Relaxed structures: Fr2SnI4

Films of Fr2SnI4 with (100) faces were cut to different thicknesses. Each has the bulk's composition, and bare surfaces. Indices refer to the conventional cell of the ordered crystal (I4/mmm). The in-plane lattice was held at the bulk's, and all atoms relaxed.

The (100) surface of Fr2SnI4 (I4/mmm), 15.3 Å film, relaxed in HSE06:
35
Lattice="19.6318 0 0 0 6.2513 0 0 0 25.2777" pbc="T T F"
I 0 0 6.313
I 9.816 0 6.412
Sn 9.816 3.126 6.547
Fr 2.849 3.126 6.907
I 6.666 3.126 6.868
I 12.966 3.126 6.868
Fr 16.783 3.126 6.907
Sn 0 0 9.414
I 3.175 0 9.493
Fr 7.108 0 9.461
Fr 12.523 0 9.461
I 16.456 0 9.493
I 9.816 3.126 9.52
I 0 3.126 9.579
I 0 0 12.639
I 9.816 0 12.639
Fr 2.743 3.126 12.639
I 6.661 3.126 12.639
Sn 9.816 3.126 12.639
I 12.971 3.126 12.639
Fr 16.889 3.126 12.639
I 0 3.126 15.698
I 3.175 0 15.785
Fr 7.108 0 15.817
Fr 12.523 0 15.817
I 16.456 0 15.785
I 9.816 3.126 15.758
Sn 0 0 15.863
Fr 2.849 3.126 18.37
I 6.666 3.126 18.41
I 12.966 3.126 18.41
Fr 16.783 3.126 18.37
Sn 9.816 3.126 18.731
I 9.816 0 18.866
I 0 0 18.965
